Relaxed point defects in CuIn2PS2 (I-4m2)

Each is one defect in a periodic cell, named by the atoms that it adds and removes. Nearby atoms may have rearranged, and its site needn't be the most stable one. Unless it was free, the lattice is the bulk crystal's, which may come from another functional.

One S vacancy (Cu9In18P9S17, charge -2), relaxed in r2SCAN:
53
Lattice="-6.0589 -6.0589 -8.3532 -6.0589 6.0589 -8.3532 6.0589 -6.0589 -8.3532" pbc="T T T"
P -6.06 -4.042 -20.821
In -2.001 -6.135 -19.394
In -6.061 -6.051 -19.283
In -6.057 -2.029 -19.294
S -4.024 -6.074 -17.814
S -8.101 -2 -17.829
S -4.01 -2.009 -17.832
Cu -3.628 -4.037 -16.925
Cu 0 -4.038 -16.694
Cu -8.078 0.029 -16.624
Cu -4.041 0.022 -16.631
S -1.987 -8.081 -15.473
S -10.13 -0.001 -15.474
S -6.058 0.011 -15.503
S -1.989 -0.001 -15.476
S -1.944 -4.038 -15.412
In -6.019 -5.602 -14.695
In -6.096 -2.465 -14.639
In -2.062 -6.091 -13.919
In -10.057 -1.987 -13.915
In -2.08 -1.988 -13.919
P -4.192 -6.052 -12.62
P -7.933 -2.024 -12.603
P -4.209 -2.031 -12.617
P -8.051 2.013 -12.475
P -4.069 2.013 -12.476
P 0.01 -6.059 -12.443
P -0.01 -2.016 -12.438
In -4.064 -8.007 -11.062
In 4.07 -8.001 -11.07
In -4.033 -4.043 -11.111
In 4.033 -4.047 -11.11
In -4.067 -0.081 -11.053
In 0 -4.04 -10.903
S -6.059 -4.039 -9.571
S -2.076 -4.036 -9.502
S 2.076 -4.039 -9.502
S -6.059 0 -9.504
S -2.045 -0.007 -9.467
S -6.059 4.044 -9.514
Cu -2.435 2.028 -8.576
Cu -6.059 -6.035 -8.38
Cu -6.058 -2.048 -8.377
Cu 2.017 -2.053 -8.264
Cu -2.016 -2.042 -8.274
S -4.07 -2.022 -7.121
S -0.002 -2.045 -7.142
S -4.115 2.024 -7.058
In -0.002 -4.049 -5.729
In -4.01 -4.042 -5.629
In 4.008 -4.042 -5.63
In -3.976 -0.032 -5.57
P -1.84 0.013 -4.279

One S vacancy (Cu9In18P9S17, charge -1, atomic moments summing to 0.6 μB), loosely relaxed in r2SCAN:
53
Lattice="-6.0589 -6.0589 -8.3532 -6.0589 6.0589 -8.3532 6.0589 -6.0589 -8.3532" pbc="T T T"
P -6.061 -4.044 -20.838
In -1.976 -6.098 -19.419
In -6.06 -6.045 -19.303
In -6.06 -2.04 -19.311
S -4.003 -6.065 -17.854
S -8.118 -2.009 -17.861
S -4.001 -2.011 -17.861
Cu -3.59 -4.036 -16.969
Cu -8.08 0.011 -16.646
Cu -4.038 0.01 -16.649
S -1.999 -8.076 -15.493
S -6.058 -0.084 -15.509
S -10.119 -0.007 -15.494
S -1.999 -0.007 -15.496
S -1.939 -4.04 -15.432
In -6.053 -5.608 -14.399
In -6.064 -2.461 -14.381
In -2.033 -6.089 -13.953
In -10.083 -1.991 -13.951
In -2.036 -1.992 -13.953
P -4.123 -6.031 -12.581
P -7.996 -2.048 -12.573
P -4.125 -2.049 -12.578
P -8.052 2.016 -12.535
P -4.068 2.016 -12.536
P 0.003 -6.064 -12.44
P -0.001 -2.016 -12.438
In -4.086 -0.04 -11.07
In -8.034 4.075 -11.077
In -4.085 4.075 -11.076
In -4.029 -4.042 -11.04
In 4.029 -4.044 -11.039
In 0 -4.041 -10.92
S -6.058 -4.038 -9.528
S -2.048 -4.037 -9.479
S 2.048 -4.037 -9.479
S -6.059 -0.001 -9.511
S -2.059 -0.004 -9.502
S -6.059 4.045 -9.518
Cu -2.471 2.024 -8.617
Cu -6.058 -6.047 -8.361
Cu -6.059 -2.034 -8.357
Cu -6.059 2.021 -8.359
Cu -2.02 -2.03 -8.292
Cu 2.019 -2.032 -8.288
S -0.002 -1.94 -7.152
S -4.06 -2.017 -7.14
S -4.121 2.022 -7.078
In -0.001 -4.043 -5.794
In -4.03 -4.042 -5.66
In 4.028 -4.043 -5.661
In -4.021 -0.029 -5.602
P -1.93 0.028 -4.231

One P vacancy (Cu9In18P8S18, charge -3), loosely relaxed in r2SCAN:
53
Lattice="-6.0589 -6.0589 -8.3532 -6.0589 6.0589 -8.3532 6.0589 -6.0589 -8.3532" pbc="T T T"
In -4.587 -4.301 -22.309
In -5.838 -5.518 -19.566
In -6.281 -2.559 -19.563
In -2.003 -6.008 -19.367
In -2.106 -2.065 -19.377
S -4.117 -2.015 -17.931
S -3.943 -6.029 -17.828
S -8.176 -2.049 -17.828
Cu 0.029 -8.038 -16.655
Cu -3.984 -3.984 -16.715
Cu 0.001 -4.037 -16.674
Cu -0.029 -0.033 -16.654
S -2.051 -7.966 -15.606
S -10.062 -0.116 -15.612
S -6.059 -4.043 -15.525
S -1.998 -3.974 -15.455
S -6.047 0.004 -15.523
S -2.03 0.099 -15.475
In 1.924 -6.165 -13.998
In -1.974 -6.042 -14.017
In -6.042 -2.021 -14.039
In -1.923 -1.912 -13.998
In -1.469 -9.842 -13.942
P -8.23 2.018 -12.609
P -3.888 2.013 -12.609
P -4.055 -6.073 -12.521
P -8.063 -2.011 -12.519
P -4.017 -2.016 -12.524
P -0.041 -6.233 -12.413
P 0.043 -1.842 -12.411
In -0.002 -4.039 -11.158
In -4.032 -4.045 -11.014
In 4.034 -4.039 -11.012
In -3.951 0.039 -11.023
In -4.057 3.98 -11.016
S 2.003 -4.043 -9.552
S -6.003 0.031 -9.561
S -1.943 -0.002 -9.575
S -6.114 4.019 -9.56
S -6.056 -4.034 -9.521
S -2.005 -4.032 -9.55
Cu -1.963 -6.058 -8.433
Cu 2.038 -6.076 -8.408
Cu -2.038 -2 -8.406
Cu 1.97 -2.021 -8.429
Cu -2.076 1.963 -8.36
S -0.008 -2.031 -7.17
S -4.028 -2.12 -7.122
S -4.061 1.958 -7.099
In -0.019 -0.007 -5.686
In -4.084 4.025 -5.662
In -0.001 -4.044 -5.646
P -2.043 -0.007 -4.169

One P vacancy (Cu9In18P8S18, charge -1), loosely relaxed in r2SCAN:
53
Lattice="-6.0589 -6.0589 -8.3532 -6.0589 6.0589 -8.3532 6.0589 -6.0589 -8.3532" pbc="T T T"
In -2.013 -10.099 -19.384
In -2.055 -6.01 -19.411
In -2.055 -2.075 -19.41
In -6.058 -5.527 -19.257
In -6.057 -2.541 -19.25
S -3.984 -6.045 -17.823
S -8.132 -2.024 -17.817
S -3.982 -2.025 -17.818
Cu -3.967 -4.038 -16.66
Cu -0.001 -4.039 -16.703
S -2.02 -8.045 -15.588
S -10.097 -0.041 -15.589
S -2.021 -0.041 -15.589
S -6.059 -4.042 -15.526
S -6.059 0.006 -15.528
S -1.953 -4.041 -15.422
In -1.519 -10.107 -14.166
In 1.531 -10.105 -14.164
In -1.955 -6.11 -13.99
In 1.96 -6.11 -13.989
In -6.061 -2.018 -14.05
In -1.957 -1.974 -13.987
In 1.951 -1.974 -13.989
P -8.291 2.016 -12.655
P -3.82 2.016 -12.654
P -4.034 -6.073 -12.528
P -8.084 -2.011 -12.533
P -4.039 -2.015 -12.531
P 0.002 -6.309 -12.383
P -0.003 -1.767 -12.383
In 0 -4.037 -11.087
In -4.007 0.047 -11.059
In -4.003 3.982 -11.053
In -4.048 -4.043 -11.029
S -2.018 -4.034 -9.55
S 2.017 -4.037 -9.55
S -6.06 0.059 -9.609
S -6.06 3.985 -9.608
S -6.061 -4.035 -9.53
S -2.074 0.015 -9.472
Cu -2.023 -6.039 -8.398
Cu 2.023 -6.043 -8.398
Cu -6.058 -1.957 -8.403
Cu -2.027 -2.027 -8.4
Cu 2.025 -2.031 -8.399
Cu -6.06 5.999 -8.403
Cu -2.092 2.019 -8.308
S -4.037 -1.985 -7.234
S 0.001 -2.027 -7.176
S -4.106 2.017 -7.07
In 0.004 -4.041 -5.66
In 0.003 -0.007 -5.694
P -2.019 -0.01 -4.176

One P vacancy (Cu9In18P8S18, charge -2, atomic moments summing to 0.6 μB), relaxed in r2SCAN:
53
Lattice="-6.0589 -6.0589 -8.3532 -6.0589 6.0589 -8.3532 6.0589 -6.0589 -8.3532" pbc="T T T"
In -2.065 -6.003 -19.393
In -6.045 -5.517 -19.397
In -6.071 -2.56 -19.397
In -2.069 -2.079 -19.392
S -4.002 -6.047 -17.834
S -8.115 -2.027 -17.832
S -4.012 -2.028 -17.842
Cu -3.974 -4.037 -16.676
Cu 0 -4.039 -16.686
S -2.024 -8.049 -15.567
S -10.093 -0.032 -15.568
S -2.026 -0.022 -15.561
S -6.059 -4.042 -15.52
S -6.058 0.011 -15.518
S -1.975 -4.036 -15.438
In -1.482 -10.091 -14.096
In 1.486 -10.112 -14.095
In -1.931 -6.099 -13.99
In 1.933 -6.103 -13.988
In -6.06 -2.016 -14.036
In -1.932 -1.976 -13.988
In 1.93 -1.98 -13.99
P -8.296 2.019 -12.649
P -3.819 2.016 -12.649
P -4.022 -6.08 -12.527
P -8.095 -2.004 -12.528
P -4.024 -2.007 -12.528
P 0 -6.291 -12.374
P 0 -1.784 -12.372
In 0 -4.039 -11.153
In -4.033 -4.045 -11.028
In 4.033 -4.04 -11.028
In -3.989 0.053 -11.041
In -3.992 3.977 -11.038
S -2.005 -4.036 -9.555
S 2.005 -4.037 -9.555
S -6.056 0.055 -9.597
S -6.061 3.99 -9.597
S -6.059 -4.036 -9.532
S -2.046 0.013 -9.49
Cu 2.018 -6.051 -8.405
Cu -2.016 -6.046 -8.404
Cu -6.056 -1.96 -8.379
Cu -2.021 -2.024 -8.405
Cu 2.018 -2.029 -8.404
Cu -6.063 6.002 -8.378
Cu -2.085 2.017 -8.324
S -4.033 -2 -7.206
S 0 -2.033 -7.164
S -4.083 2.017 -7.085
In 0.002 -0.009 -5.682
In 0.002 -4.042 -5.637
P -2.034 -0.018 -4.174

One In vacancy (Cu9In17P9S18, charge -3), loosely relaxed in r2SCAN:
53
Lattice="-6.0589 -6.0589 -8.3532 -6.0589 6.0589 -8.3532 6.0589 -6.0589 -8.3532" pbc="T T T"
In -7.93 -4.087 -22.307
In -4.185 -4.088 -22.304
P -6.058 -4.519 -20.691
In -6.058 -2.268 -19.526
In -2.026 -10.067 -19.402
In -2.024 -2.057 -19.403
In -2.079 -6.061 -19.279
S -4.022 -6.057 -17.885
S -8.069 -2.046 -17.931
S -4.049 -2.044 -17.932
Cu -4.014 -8.034 -16.76
Cu -4.015 -4.084 -16.763
Cu -0.006 -8.077 -16.666
Cu -0.001 -4.042 -16.664
Cu -0.001 -0.001 -16.666
S -6.061 -4.033 -15.563
S -6.06 -0.003 -15.575
S -2.015 -8.116 -15.468
S -2.012 -4.002 -15.466
S -10.06 -0.002 -15.547
S -2.06 -0.002 -15.548
In -6.062 -2.025 -14.061
In -1.963 -6.061 -14.03
In -1.874 -1.976 -13.948
In 1.868 -1.975 -13.949
P -8.095 -1.981 -12.552
P -4.03 -1.984 -12.554
P -8.09 1.977 -12.554
P -4.024 1.974 -12.555
P -4.041 -6.065 -12.546
P -0.001 -6.058 -12.427
P -0.004 -1.536 -12.331
In -0.004 -3.791 -11.17
In -4.037 -4.012 -11.051
In -4.033 3.998 -11.05
In -3.98 -0.006 -10.927
S -2.014 -4.013 -9.576
S 2.008 -4.011 -9.577
S -6.06 -4.034 -9.534
S -6.059 0.002 -9.502
S -2.038 -0.003 -9.532
S -6.058 4.039 -9.535
Cu -2.003 -6.06 -8.455
Cu 2.001 -6.06 -8.456
Cu -2.074 -1.976 -8.405
Cu -2.054 1.972 -8.409
S -0.007 -2.034 -7.211
S -4.056 -2.058 -7.111
S -4.049 2.056 -7.112
In 0.002 -4.043 -5.708
In -4.098 0 -5.674
In -0.001 -0.005 -5.744
P -2.02 -0.002 -4.191

One In vacancy (Cu9In17P9S18, charge -2, atomic moments summing to 0.9 μB), relaxed in r2SCAN:
53
Lattice="-6.0589 -6.0589 -8.3532 -6.0589 6.0589 -8.3532 6.0589 -6.0589 -8.3532" pbc="T T T"
In -7.933 -4.099 -22.313
In -4.182 -4.1 -22.313
P -6.058 -4.505 -20.697
In -6.06 -2.262 -19.524
In -2.027 -10.071 -19.399
In -2.025 -2.054 -19.399
In -2.071 -6.062 -19.315
S -8.069 -2.044 -17.926
S -4.05 -2.043 -17.927
S -3.985 -6.057 -17.847
Cu -0.005 -8.069 -16.67
Cu -3.992 -8.025 -16.75
Cu -3.991 -4.092 -16.749
Cu -0.001 -4.047 -16.668
Cu -0.002 0 -16.666
S -10.062 -0.004 -15.557
S -6.06 -0.003 -15.574
S -2.06 -0.002 -15.557
S -2.005 -8.116 -15.479
S -6.061 -4.028 -15.548
S -2.002 -4.003 -15.479
In -6.062 -2.011 -14.056
In -1.967 -6.061 -14.026
In -1.876 -1.965 -13.956
In 1.871 -1.964 -13.954
P -8.098 -1.992 -12.557
P -4.025 -1.995 -12.558
P -8.096 1.987 -12.558
P -4.021 1.985 -12.558
P -4.037 -6.065 -12.545
P -0.002 -6.059 -12.436
P -0.004 -1.55 -12.335
In -0.003 -3.799 -11.17
In -4.037 -4.015 -11.047
In -3.992 -0.007 -10.963
In -4.034 4.003 -11.045
S -2.014 -4.013 -9.572
S 2.008 -4.012 -9.573
S -6.061 -4.035 -9.537
S -6.06 0.003 -9.508
S -2.079 0 -9.494
S -6.06 4.041 -9.538
Cu -2.001 -6.059 -8.455
Cu 1.997 -6.06 -8.456
Cu -2.083 -1.967 -8.396
Cu -2.075 1.965 -8.396
S -0.005 -2.039 -7.195
S -4.062 -2.056 -7.126
S -4.06 2.056 -7.124
In 0.001 -4.058 -5.701
In -4.095 -0.001 -5.672
In -0.001 -0.006 -5.727
P -2.024 -0.003 -4.191

One interstitial S atom (Cu9In18P9S19, charge -2), loosely relaxed in r2SCAN:
55
Lattice="-6.0589 -6.0589 -8.3532 -6.0589 6.0589 -8.3532 6.0589 -6.0589 -8.3532" pbc="T T T"
Cu -6.03 -6.061 -25
P -6.108 -4.056 -20.902
In -10.012 -2.074 -19.391
In -6.186 -1.998 -19.428
In -2.012 -10.091 -19.287
In -2.061 -2.17 -19.118
In -1.979 -5.87 -19.022
S -4.313 -1.947 -17.871
S -4.263 -6.099 -17.832
S -8.089 -2.025 -17.823
S -1.998 -3.96 -17.234
Cu -8.078 0.008 -16.664
Cu -4.168 -4.069 -16.542
S -2.08 -0.024 -15.651
S -2.039 -8.129 -15.574
S -10.066 -0.028 -15.432
S -6.101 -0.026 -15.417
S -6.294 -3.995 -15.336
In -1.308 -2.355 -14.864
S -3.104 -3.982 -14.403
In -2.142 -6.176 -14.031
In -5.921 -1.983 -13.798
In -9.948 -1.945 -13.786
P -0.083 -6.037 -12.571
P -0.043 -2.024 -12.603
P -3.777 -1.913 -12.524
P -8.076 2.004 -12.479
P -4.005 1.961 -12.518
P -4.075 -6.1 -12.393
P -7.97 -1.879 -12.253
In -4.038 -3.914 -11.062
In -0.055 -4.006 -11.05
In -4.023 -0.073 -10.964
In -0.117 -0.038 -11.05
S -5.85 4.174 -9.56
S -6.019 -4.037 -9.469
S -2.023 -4.034 -9.497
S 1.953 -4.011 -9.517
S -2.026 0.034 -9.452
S -5.834 -0.01 -9.329
Cu 1.892 -6.022 -8.384
Cu -6 -2.064 -8.316
Cu -2.005 -2.019 -8.32
Cu 1.948 -2.024 -8.321
Cu -2.11 2.036 -8.271
Cu -5.926 2.119 -8.216
S -3.998 -2.027 -7.082
S -0.03 -1.996 -7.067
S -4.019 2.082 -6.988
In 4.017 -4.141 -5.748
In -4.013 -4.059 -5.62
In -0.008 -4.045 -5.623
In -4.016 -0.026 -5.568
In -0.051 0.008 -5.53
P -2.06 -0.086 -3.967

One interstitial S atom (Cu9In18P9S19, charge -1, atomic moments summing to 0.8 μB), relaxed in r2SCAN:
55
Lattice="-6.0589 -6.0589 -8.3532 -6.0589 6.0589 -8.3532 6.0589 -6.0589 -8.3532" pbc="T T T"
P -6.085 -4.048 -20.894
In -2.027 -10.085 -19.363
In -6.147 -2.01 -19.403
In -10.017 -2.077 -19.324
In -2.008 -5.867 -19.068
In -2.009 -2.172 -19.079
S -4.255 -6.119 -17.838
S -8.058 -2.023 -17.811
S -4.266 -1.942 -17.85
S -1.908 -4.004 -17.289
Cu -8.06 0.004 -16.66
Cu -4.131 -4.026 -16.637
S -2.025 -8.106 -15.583
S -2.028 -0.004 -15.591
S -6.248 -4.034 -15.391
S -10.058 0.018 -15.45
S -6.074 -0.007 -15.44
S -3.089 -4.058 -14.587
In -2.044 -6.184 -14.002
In -2.049 -1.929 -14.006
In -10.018 -1.976 -13.935
In -6.092 -1.998 -13.896
P -0.004 -6.051 -12.554
P -0.009 -2.039 -12.551
P -8.065 2.033 -12.48
P -4.012 2.004 -12.527
P -4.033 -6.161 -12.426
P -4.037 -1.94 -12.424
P -8.081 -1.876 -12.319
In -4.021 -4.052 -11.036
In -0.037 -4.047 -11.013
In -3.968 0.028 -10.96
In -0.083 -0.024 -11.042
S -6.043 -4.035 -9.517
S -2.019 -4.037 -9.488
S 1.983 -4.026 -9.523
S -2.001 0.008 -9.456
S -5.845 -0.126 -9.43
S -5.83 4.187 -9.448
Cu -5.778 2.039 -8.495
Cu 1.955 -6.017 -8.352
Cu -5.996 -5.968 -8.303
Cu -5.99 -2.106 -8.304
Cu -2.001 -2.026 -8.306
Cu 1.956 -2.044 -8.333
Cu -2.074 2.019 -8.311
S -4 -2.033 -7.098
S -0.016 -2.009 -7.084
S -4.015 2.026 -7.053
In 4.035 -4.059 -5.729
In -3.994 -4.038 -5.612
In -0.023 -4.04 -5.631
In -3.957 -0.036 -5.589
In -0.023 -0.014 -5.547
P -2.019 -0.111 -3.973

One interstitial S atom (Cu9In18P9S19, charge -3, atomic moments summing to 0.7 μB), relaxed in r2SCAN:
55
Lattice="-6.0589 -6.0589 -8.3532 -6.0589 6.0589 -8.3532 6.0589 -6.0589 -8.3532" pbc="T T T"
In -3.967 -8.018 -22.121
P -6.13 -4.064 -20.878
In -10.007 -2.077 -19.412
In -2.009 -10.093 -19.273
In -2.037 -2.194 -19.111
In -1.994 -5.893 -19.027
S -4.311 -1.947 -17.879
S -4.277 -6.122 -17.817
S -8.09 -2.027 -17.824
S -1.982 -4.007 -17.298
Cu -8.083 0.001 -16.652
Cu -4.154 0.004 -16.694
Cu 0.05 -8.116 -16.624
Cu -4.18 -4.046 -16.59
S -2.068 0.037 -15.654
S -2.039 -8.085 -15.558
S -10.074 -0.032 -15.42
S -6.106 -0.044 -15.408
S -6.299 -4.012 -15.332
In -1.215 -2.353 -14.954
S -3.124 -3.908 -14.461
In -2.105 -6.069 -14.086
In -10.096 1.989 -13.955
In -5.96 -2.007 -13.787
P -0.078 -6 -12.558
P -0.103 -2.016 -12.558
P -3.794 -1.937 -12.562
P -4.008 1.94 -12.512
P -8.082 1.989 -12.492
P -4.03 -6.099 -12.419
P -8.01 -1.893 -12.257
In -0.127 -8.041 -11.086
In -4.028 -3.926 -11.076
In -0.042 -3.973 -11.012
In -4.027 -0.113 -10.975
In -0.124 -0.059 -11.012
S -5.827 4.205 -9.567
S -5.999 -4.006 -9.48
S -2.036 -4.039 -9.477
S 1.966 -4.04 -9.49
S -2.051 0.034 -9.434
S -5.825 -0.043 -9.345
Cu -6.009 -6.008 -8.314
Cu -2.018 -2.019 -8.303
Cu 1.946 -2.047 -8.322
Cu -2.111 2.037 -8.268
Cu -5.893 2.104 -8.266
S -0.033 -2.008 -7.059
S -4.007 -2.028 -7.049
S -4.007 2.069 -6.973
In 4.007 -4.111 -5.756
In -0.012 -4.059 -5.62
In -3.998 -0.015 -5.543
In -0.03 0.003 -5.522
P -2.036 -0.098 -3.948

One interstitial P atom (Cu9In18P10S18, charge +1), loosely relaxed in r2SCAN:
55
Lattice="-6.0589 -6.0589 -8.3532 -6.0589 6.0589 -8.3532 6.0589 -6.0589 -8.3532" pbc="T T T"
Cu -6.067 -6.045 -25.007
P -6.071 -4.037 -20.751
In -1.99 -10.097 -19.353
In -6.047 -6.053 -19.173
In -6.043 -2.009 -19.195
S -3.845 -6.151 -17.836
S -8.27 -1.895 -17.847
S -3.849 -1.921 -17.845
P -6.103 -4.025 -17.38
Cu -3.819 -4.036 -16.827
Cu -3.982 -8.128 -16.678
Cu -0.009 -8.093 -16.656
S -6.055 0.021 -15.58
S -2.001 -8.112 -15.457
S -1.937 -4.038 -15.474
S -10.129 0.035 -15.463
S -2.001 0.027 -15.456
S -5.797 -4.045 -15.302
In -2.002 -6.089 -14.002
In -2.001 -1.993 -13.994
In -6.053 -1.854 -13.978
In -2.001 -10.102 -13.939
In 1.981 -10.099 -13.937
P -4.044 -6.06 -12.51
P -8.08 -2.032 -12.54
P -4.044 -2.039 -12.506
P -8.048 2.023 -12.519
P -4.076 2.007 -12.498
P -0.001 -6.097 -12.447
P -0.003 -1.962 -12.438
In -4.076 -4.053 -10.979
In 0.008 -4.032 -11.014
In -7.995 -0.014 -11.039
In -4.149 -0.031 -11.017
In -4.151 4.046 -11.024
In -7.993 4.061 -11.041
S -6.071 -4.038 -9.478
S -2.029 -4.04 -9.527
S 2.039 -4.037 -9.525
S -2.217 -0.124 -9.479
S -6.077 -0.029 -9.474
S -6.075 4.073 -9.475
Cu -2.34 2.023 -8.68
Cu -6.056 2.02 -8.401
Cu -2.075 -5.998 -8.311
Cu 2.077 -6.01 -8.326
Cu -2.077 -2.089 -8.306
S 0.005 -2.054 -7.227
S -4.092 2.024 -7.154
S -4.072 -2.055 -7.11
In 0.002 -4.047 -5.705
In -4.071 -0.025 -5.666
In -4.076 4.067 -5.661
In 0.005 -0.179 -5.627
P -2.019 0.018 -4.189

One interstitial P atom (Cu9In18P10S18, charge +3), loosely relaxed in r2SCAN:
55
Lattice="-6.0589 -6.0589 -8.3532 -6.0589 6.0589 -8.3532 6.0589 -6.0589 -8.3532" pbc="T T T"
P -6.065 -4.078 -20.882
In -1.998 -10.102 -19.322
In -1.995 -6.053 -19.322
S -4.04 -2.024 -18.117
S -8.139 -2.014 -17.855
S -4.039 -6.086 -17.841
Cu 0.014 -8.077 -16.678
Cu -4.04 -8.07 -16.622
Cu -4.027 -4.22 -16.551
P -4.041 -2.003 -16.002
S -6.155 -4.05 -15.559
S -1.913 -4.055 -15.554
S -6.169 0.017 -15.555
S -1.923 0.012 -15.558
S -2.005 -8.077 -15.54
S -10.103 -0.002 -15.482
In -2.027 -10.063 -14.037
In -2.024 -6.093 -14.034
In -6.125 -2.022 -13.962
In -1.957 -2.025 -13.959
P -4.041 -6.044 -12.533
P -0.004 -6.018 -12.525
P -8.108 -2.017 -12.467
P -4.042 -2.02 -12.519
P 0.027 -2.018 -12.465
P -8.076 1.982 -12.527
P -4.041 2.001 -12.533
In -0.251 -8.079 -11.153
In -4.041 4.036 -11.058
In -4.043 -4.042 -11
In -0.03 -4.044 -10.967
In -4.038 -0.003 -10.999
In -0.024 0.007 -10.968
S -6.047 -4.009 -9.497
S -2.039 -4.006 -9.497
S 2.016 -3.994 -9.488
S -6.044 -0.024 -9.498
S -2.033 -0.023 -9.497
S -6.001 4.045 -9.501
Cu -5.974 -6.023 -8.396
Cu -2.118 -6.023 -8.401
Cu -5.964 1.99 -8.401
Cu -2.105 1.991 -8.398
Cu -2.037 -2.017 -8.324
Cu 2.011 -5.852 -8.189
S -4.042 -2.019 -7.163
S -0.017 -2.016 -7.189
S -4.036 2.025 -7.13
In -4.041 -4.015 -5.684
In 0.003 -4 -5.682
In -4.042 -0.023 -5.686
In 0.003 -0.031 -5.684
In -4.042 4.039 -5.652
P -2.018 0.042 -4.176
In -1.771 -2.017 -2.8

One interstitial P atom (Cu9In18P10S18, charge -1), loosely relaxed in r2SCAN:
55
Lattice="-6.0589 -6.0589 -8.3532 -6.0589 6.0589 -8.3532 6.0589 -6.0589 -8.3532" pbc="T T T"
Cu -6.04 -6.045 -25.003
In -4.08 -8.006 -22.244
P -6.065 -4.033 -20.723
In -1.957 -10.057 -19.353
In -6.046 -5.931 -19.014
In -6.062 -2.169 -18.986
S -8.351 -1.841 -17.9
S -3.784 -6.045 -17.821
S -3.805 -1.985 -17.817
S -6.45 -4.091 -17.072
Cu -3.944 -8.059 -16.673
Cu 0.026 -8.053 -16.664
Cu -3.381 -4.014 -16.704
S -6.05 0.017 -15.6
S -1.953 -8.069 -15.432
P -5.231 -4.009 -15.409
S -10.119 0.045 -15.417
S -1.964 0.011 -15.429
S -1.593 -4.042 -15.314
In -5.993 -5.983 -14.099
In -6.044 -2.036 -14.148
In -1.975 -10.087 -13.946
In 1.973 -10.062 -13.919
In -1.913 -6.089 -13.879
In 1.996 -6.085 -13.88
In -1.938 -1.987 -13.896
P -4.064 -2.075 -12.557
P -8.005 -1.995 -12.55
P -4.106 2.02 -12.598
P -8.025 2.064 -12.553
P -4.027 -6.057 -12.512
P 0.05 -6.186 -12.268
P 0.03 -1.897 -12.284
In -4.176 -0.046 -11.162
In -7.981 0.03 -11.063
In -4.146 4.033 -11.097
In -7.984 4.09 -11.054
In -4.025 -4.052 -10.989
In 0.041 -4.039 -10.959
S -2.32 -0.132 -9.617
S -6.029 -4.022 -9.472
S -2.028 -3.998 -9.491
S 2.104 -4.011 -9.48
S -6.038 0.011 -9.512
S -6.044 4.066 -9.493
Cu -2.625 2.02 -8.692
Cu -5.815 2.029 -8.414
Cu -2.09 -5.967 -8.307
Cu 2.111 -6.028 -8.325
Cu -2.079 -2.016 -8.315
S 0.014 -1.946 -7.245
S -4.055 -2.002 -7.07
S -4.041 2.039 -6.959
In -0.018 -3.991 -5.818
P -1.931 0.055 -4.186

One interstitial P atom (Cu9In18P10S18, charge -3), loosely relaxed in r2SCAN:
55
Lattice="-6.0589 -6.0589 -8.3532 -6.0589 6.0589 -8.3532 6.0589 -6.0589 -8.3532" pbc="T T T"
P -6.11 -4.108 -20.851
In -6.147 -2.065 -19.314
In -2.017 -5.975 -19.179
In -2.002 -2.109 -18.89
S -4.159 -6.086 -17.844
S -8.126 -1.977 -17.803
S -4.303 -2.04 -17.742
S -1.804 -3.555 -16.73
Cu -12.072 -0.042 -16.705
Cu -8.116 0.046 -16.621
Cu -4.074 -0.027 -16.628
Cu -4.185 -4.133 -16.474
S -2.078 -8.338 -15.67
S -1.983 -0.201 -15.548
S -6.327 -3.973 -15.385
S -10.103 -0.011 -15.384
S -6.116 0.086 -15.399
In -0.97 -5.97 -15.06
P -3.147 -4.822 -14.471
In -2.101 -2.471 -14.239
In -6.115 -1.955 -13.903
In 2.017 -2.042 -13.899
In -10.067 1.997 -13.888
In 1.886 -6.114 -13.798
P -4.062 -5.676 -12.676
P -0.11 -2.189 -12.55
P -3.935 2.186 -12.593
P -4.003 -1.826 -12.543
P -0.227 -6.157 -12.436
P -8.111 -1.972 -12.33
P -8.069 2.097 -12.339
In -3.754 -7.757 -11.275
In -0.05 -0.133 -11.075
In -3.965 0.19 -11.082
In -4.089 -3.805 -10.984
In -0.084 -4.185 -10.943
In 3.987 -4.039 -10.866
S -5.641 4.177 -9.706
S -5.899 -0.055 -9.566
S -6.035 -4.048 -9.458
S -2.019 0.015 -9.505
S 1.919 -4.062 -9.433
S -2.108 -3.979 -9.432
Cu -5.656 2.133 -8.476
Cu -2.114 2.045 -8.386
Cu -5.986 -2.04 -8.259
Cu -2.03 -1.973 -8.263
Cu 1.91 -2.016 -8.307
S -3.991 -2.059 -7.021
S -0.048 -1.92 -7.038
S -3.942 1.999 -6.998
In 4.076 -4.195 -5.818
In -0.016 -3.95 -5.557
In -0.204 0.079 -5.487
P -2.147 -0.105 -3.884

One interstitial P atom (Cu9In18P10S18, charge +2, atomic moments summing to 0.6 μB), loosely relaxed in r2SCAN:
55
Lattice="-6.0589 -6.0589 -8.3532 -6.0589 6.0589 -8.3532 6.0589 -6.0589 -8.3532" pbc="T T T"
P -6.057 -4.068 -20.87
In -6.294 -2.021 -19.478
In -1.992 -10.09 -19.334
In -1.989 -6.065 -19.335
S -4.04 -2.029 -18.137
S -4.039 -6.094 -17.852
S -8.118 -2.016 -17.822
Cu 0.015 -8.075 -16.684
Cu -4.04 -8.073 -16.633
Cu -4.038 -4.262 -16.485
P -4.04 -2.01 -16.054
S -2.003 -8.075 -15.536
S -6.167 -4.122 -15.528
S -1.909 -4.124 -15.529
S -10.102 0.006 -15.496
S -6.174 0.09 -15.531
S -1.912 0.088 -15.528
In -2.02 -10.038 -14.011
In -2.023 -6.114 -14.009
In -6.111 -2.017 -14.042
In -1.969 -2.021 -14.041
P -4.04 -2.018 -12.567
P -4.043 -6.065 -12.51
P 0 -6.029 -12.514
P -8.094 -2.017 -12.502
P 0.012 -2.019 -12.501
P -8.08 1.993 -12.515
P -4.039 2.026 -12.51
In -7.845 4.042 -11.125
In -4.042 -4.022 -11.032
In -0.033 -4.031 -10.981
In -4.039 -0.018 -11.031
In -0.029 -0.007 -10.982
In -4.041 4.039 -10.998
S -6.037 -4.004 -9.517
S -2.048 -4.003 -9.517
S 2.017 -3.992 -9.497
S -6.035 -0.026 -9.518
S -2.043 -0.026 -9.518
S -6.022 4.044 -9.468
Cu -5.99 -6.011 -8.393
Cu -2.099 -6.012 -8.395
Cu -5.984 1.978 -8.393
Cu -2.089 1.977 -8.392
Cu -2.037 -2.016 -8.33
Cu 2.017 -5.82 -8.122
S -4.041 -2.017 -7.162
S -0.018 -2.018 -7.184
S -4.038 2.017 -7.144
In -4.039 -4.02 -5.689
In 0.001 -3.98 -5.657
In -0.003 -0.056 -5.658
In -4.043 -0.015 -5.688
In -4.042 4.04 -5.674
P -2.025 0.031 -4.163
